Relaxed surfaces of AgSbO3 (Pmma)

Miller indices refer to the conventional cell with roughly a = 7.5 Å, b = 3.0 Å, c = 5.8 Å. A slab's termination, or an adsorbate's site, needn't be the most stable one. Unless it was free, the lattice is the bulk crystal's, which may come from another functional.

A (001) slab (6 Ag, 18 O and 6 Sb atoms), relaxed in r2SCAN:
30
Lattice="3.0347 0 0 0 7.4729 0 0 0 31.2531" pbc="T T F"
Ag 0 1.868 7.452
O 0 4.038 8.585
O 0 7.171 8.585
O 1.517 1.868 9.265
Sb 1.517 3.758 9.868
Sb 1.517 7.451 9.868
O 1.517 5.605 10.536
O 0 0.328 11.144
O 0 3.409 11.144
Ag 0 5.605 12.55
Ag 0 1.868 12.946
O 0 4.096 14.363
O 0 7.113 14.363
O 1.517 1.868 14.944
Sb 1.517 0 15.627
Sb 1.517 3.736 15.627
O 1.517 5.605 16.309
O 0 0.359 16.89
O 0 3.377 16.89
Ag 0 5.605 18.307
Ag 0 1.868 18.703
O 0 4.064 20.109
O 0 7.145 20.109
O 1.517 1.868 20.717
Sb 1.517 0.022 21.385
Sb 1.517 3.715 21.385
O 1.517 5.605 21.988
O 0 0.302 22.668
O 0 3.435 22.668
Ag 0 5.605 23.802

A (101) slab (6 Ag, 18 O and 6 Sb atoms), relaxed in r2SCAN with the first 12 atoms held:
30
Lattice="3.0347 0 0 0 9.4333 0 0 0 27.803" pbc="T T F"
O 0 8.084 11.482
O 0 3.582 11.761
Ag 0 0.958 12.007
O 1.517 5.963 12.382
Sb 1.517 4.067 12.982
O 1.517 2.17 13.581
Ag 0 7.176 13.956
O 0 4.552 14.203
O 0 0.05 14.481
Sb 1.517 1.107 15.262
O 0 2.164 16.042
O 0 7.095 16.321
O 0 0.21 7.279
Ag 0 7.235 7.529
O 1.517 2.634 8.075
Sb 1.517 0.727 8.495
O 1.517 8.157 9.059
Ag 0 3.752 9.188
O 0 1.025 9.767
O 0 5.981 9.875
Sb 1.517 7.042 10.701
Ag 0 4.462 16.517
O 1.517 0.059 16.958
Sb 1.517 7.598 17.555
O 1.517 5.621 18.142
Ag 0 1.234 18.502
O 0 8.044 18.765
O 0 3.341 19.321
Sb 1.517 4.635 19.809
O 0 5.431 20.796

A (102) slab (8 Ag, 24 O and 8 Sb atoms), relaxed in r2SCAN with the first 17 atoms held:
40
Lattice="3.0347 0 0 0 16.0162 0 0 0 26.6702" pbc="T T F"
O 0 7.508 10.97
Ag 0 1.286 11.412
O 0 11.903 11.985
O 1.517 9.614 12.243
O 1.517 5.637 12.313
Sb 1.517 7.625 12.278
O 0 3.348 12.572
Ag 0 13.965 13.145
Sb 1.517 4.139 13.621
O 0 7.743 13.587
O 0 0.535 13.656
Ag 0 10.328 14.098
O 0 4.929 14.671
O 1.517 2.641 14.93
Sb 1.517 0.652 14.964
O 1.517 14.68 14.999
O 0 12.391 15.258
O 0 1.732 7.039
Ag 0 12.027 8.016
Sb 1.517 2.184 8.228
O 0 14.549 8.27
O 0 3.257 9.098
O 1.517 0.72 9.49
Sb 1.517 14.687 9.567
O 1.517 12.716 9.709
O 0 10.421 9.822
Ag 0 5.097 10.432
Sb 1.517 11.098 10.949
O 0 14.888 10.877
Ag 0 6.878 15.99
O 0 9.543 16.21
O 0 0.846 16.263
Sb 1.517 13.157 16.329
Ag 0 3.244 16.659
O 1.517 7.549 17.404
O 0 13.879 17.415
Sb 1.517 9.513 17.524
O 1.517 11.553 17.527
O 0 9.643 18.835
Ag 0 12.067 19.228

A (201) slab (8 Ag, 24 O and 8 Sb atoms), relaxed in r2SCAN with the first 16 atoms held:
40
Lattice="3.0347 0 0 0 13.7264 0 0 0 26.1939" pbc="T T F"
O 0 8.402 11.145
Ag 0 6.051 11.416
Sb 1.517 2.795 11.53
Sb 1.517 9.658 11.53
Ag 0 13.265 11.644
O 0 10.914 11.915
O 0 3.658 12.52
O 1.517 1.205 12.726
O 1.517 9.213 13.468
O 0 6.761 13.674
O 0 13.231 14.279
Ag 0 10.88 14.55
Sb 1.517 0.761 14.664
Sb 1.517 7.624 14.664
Ag 0 4.368 14.778
O 0 2.017 15.049
O 1.517 13.449 7.412
O 0 10.898 7.462
O 0 3.574 7.833
Ag 0 1.125 8.026
O 0 6.126 8.346
Sb 1.517 4.77 8.399
Sb 1.517 11.758 8.438
Ag 0 8.53 8.489
O 0 12.51 9.531
O 1.517 10.072 9.598
O 1.517 4.474 10.314
O 0 2.049 10.466
O 0 8.37 15.728
O 1.517 5.945 15.88
O 1.517 0.347 16.596
O 0 11.635 16.663
Ag 0 1.888 17.705
O 0 4.293 17.848
Sb 1.517 5.649 17.795
Sb 1.517 12.387 17.756
Ag 0 9.293 18.168
O 0 6.845 18.36
O 0 13.247 18.732
O 1.517 10.696 18.782
